Relaxed structures: Hf2Zr2Co2In5

One point defect at a time was put into Hf2Zr2Co2In5: Zr-on-Co antisite; Co-on-Zr antisite; Zr interstitial. The perfect cell has 33 atoms. Its lattice was held, and the atoms relaxed.

Hf2Zr2Co2In5 (P2/m), relaxed in r2SCAN:
{"group": "P2/m", "cell": {"a": 7.501, "b": 3.261, "c": 9.03, "beta": 94.51}, "sites": [["Co", "2n", 0.4228, 0.5, 0.3662], ["Hf", "2m", 0.3041, 0, 0.5588], ["In", "1b", 0, 0.5, 0], ["In", "2n", 0.0388, 0.5, 0.3343], ["In", "2n", 0.3422, 0.5, 0.8567], ["Zr", "2m", 0.3165, 0, 0.1581]]}

Hf2Zr2Co2In5 (P2/m), relaxed in PBEsol:
{"group": "P2/m", "cell": {"a": 7.435, "b": 3.238, "c": 8.957, "beta": 94.56}, "sites": [["Co", "2n", 0.423, 0.5, 0.3662], ["Hf", "2m", 0.3027, 0, 0.5596], ["In", "1b", 0, 0.5, 0], ["In", "2n", 0.0388, 0.5, 0.3338], ["In", "2n", 0.3425, 0.5, 0.8577], ["Zr", "2m", 0.3161, 0, 0.1582]]}

A neutral Zr-on-Co antisite in Hf2Zr2Co2In5 (P2/m), 33-atom cell, relaxed in r2SCAN:
33
Lattice="-7.5008 0 -0.0031 0.7141 0 -9.0015 0 -9.7844 0" pbc="T T T"
In 0.692 -4.921 -8.996
In 0.692 -1.602 -8.996
In -1.925 -8.154 -7.791
Zr -4.514 -6.422 -7.742
In -1.948 -4.864 -7.71
In -1.948 -1.659 -7.71
Zr -4.514 -0.101 -7.742
Zr -4.536 -3.261 -7.613
In -6.831 -8.154 -5.95
In -6.714 -4.859 -6.009
In -6.714 -1.664 -6.009
Zr -3.949 -8.154 -5.743
Co -3.863 -4.873 -5.689
Co -3.863 -1.65 -5.689
Hf -1.854 -3.261 -5.069
Hf -1.82 -6.396 -4.946
Hf -1.82 -0.127 -4.946
Hf -4.945 -3.261 -3.994
Hf -4.955 -6.383 -3.844
Hf -4.955 -0.14 -3.844
Co -2.882 -8.154 -3.315
Co -2.905 -4.785 -3.272
Co -2.905 -1.738 -3.272
In -0.049 -8.154 -2.995
In -0.048 -4.845 -2.983
In -0.048 -1.678 -2.983
Zr -2.267 -6.51 -1.473
Zr -2.267 -0.013 -1.473
Zr -2.23 -3.261 -1.37
In -4.84 -8.154 -1.325
In -4.827 -4.822 -1.283
In -4.827 -1.701 -1.283
In -7.495 -8.154 -0.014

A neutral Zr-on-Co antisite in Hf2Zr2Co2In5 (P2/m), 33-atom cell, relaxed in PBEsol:
33
Lattice="-7.4354 0 0.0003 0.7118 0 -8.929 0 -9.713 0" pbc="T T T"
In 0.69 -4.882 -8.924
In 0.69 -1.594 -8.924
In -1.896 -8.094 -7.735
Zr -4.481 -6.385 -7.663
In -1.932 -4.835 -7.655
In -1.932 -1.64 -7.655
Zr -4.481 -0.09 -7.663
Zr -4.496 -3.238 -7.534
In -6.654 -4.827 -5.961
In -6.654 -1.648 -5.961
In -6.762 -8.094 -5.914
Zr -3.891 -8.094 -5.689
Co -3.827 -4.852 -5.642
Co -3.827 -1.624 -5.642
Hf -1.833 -3.238 -5.035
Hf -1.786 -6.348 -4.917
Hf -1.786 -0.128 -4.917
Hf -4.907 -3.238 -3.959
Hf -4.922 -6.342 -3.81
Hf -4.922 -0.133 -3.81
Co -2.859 -8.094 -3.282
Co -2.881 -4.758 -3.246
Co -2.881 -1.718 -3.246
In -0.044 -8.094 -2.971
In -0.048 -4.809 -2.955
In -0.048 -1.667 -2.955
Zr -2.244 -6.463 -1.46
Zr -2.244 -0.012 -1.46
Zr -2.21 -3.238 -1.36
In -4.798 -8.094 -1.303
In -4.784 -4.79 -1.261
In -4.784 -1.685 -1.261
In -7.431 -8.094 -0.017

A neutral Co-on-Zr antisite in Hf2Zr2Co2In5 (P2/m), 33-atom cell, spin-polarized, relaxed in r2SCAN (doubtful):
33
Lattice="-7.5008 0 -0.0031 0.7141 0 -9.0015 0 -9.7844 0" pbc="T T T"
In -6.74 -8.186 -8.975
In -6.74 -1.598 -8.975
In -2.069 -8.28 -7.771
In -2.069 -1.504 -7.771
In -1.991 -4.892 -7.748
Zr -4.544 -6.582 -7.567
Zr -4.544 -3.203 -7.567
Co -4.76 0 -7.459
In -6.71 -8.178 -5.978
In -6.733 -4.892 -5.986
In -6.71 -1.607 -5.978
Co -3.886 -8.306 -5.721
Co -3.867 -4.892 -5.722
Co -3.886 -1.478 -5.721
Hf -1.91 -6.543 -5.12
Hf -1.91 -3.242 -5.12
Hf -1.828 0 -5.022
Hf -4.896 -6.546 -4.002
Hf -4.896 -3.238 -4.002
Hf -4.902 0 -3.877
Co -2.893 -8.103 -3.314
Co -2.912 -4.892 -3.304
Co -2.893 -1.681 -3.314
In -0.019 -8.118 -3.009
In -0.074 -4.892 -3.029
In -0.019 -1.666 -3.009
Zr -2.153 0 -1.5
Zr -2.232 -6.531 -1.376
Zr -2.232 -3.253 -1.376
In -4.81 -4.892 -1.289
In -4.785 -8.185 -1.237
In -4.785 -1.6 -1.237
In -7.474 -4.892 -0.002

A neutral Co-on-Zr antisite in Hf2Zr2Co2In5 (P2/m), 33-atom cell, spin-polarized, relaxed in PBEsol:
33
Lattice="-7.4354 0 0.0003 0.7118 0 -8.929 0 -9.713 0" pbc="T T T"
In -6.7 -8.141 -8.894
In -6.692 -4.856 -8.92
In -6.7 -1.572 -8.894
In -2.051 -8.227 -7.7
In -1.977 -4.856 -7.69
In -2.051 -1.486 -7.7
Co -4.725 0 -7.617
Zr -4.499 -6.554 -7.456
Zr -4.499 -3.159 -7.456
In -6.612 -8.168 -5.939
In -6.682 -4.856 -5.942
In -6.612 -1.545 -5.939
Co -3.84 -8.316 -5.665
Co -3.841 -4.856 -5.675
Co -3.84 -1.397 -5.665
Hf -1.885 -6.495 -5.072
Hf -1.885 -3.218 -5.072
Hf -1.793 0 -4.928
Hf -4.856 -6.504 -3.974
Hf -4.856 -3.209 -3.974
Hf -4.834 0 -3.809
Co -2.871 -8.015 -3.284
Co -2.891 -4.856 -3.285
Co -2.871 -1.698 -3.284
In -0.009 -8.055 -2.965
In -0.069 -4.856 -3.003
In -0.009 -1.658 -2.965
Zr -2.166 0 -1.524
Zr -2.214 -6.475 -1.385
Zr -2.214 -3.238 -1.385
In -4.774 -4.856 -1.264
In -4.753 -8.121 -1.195
In -4.753 -1.592 -1.195
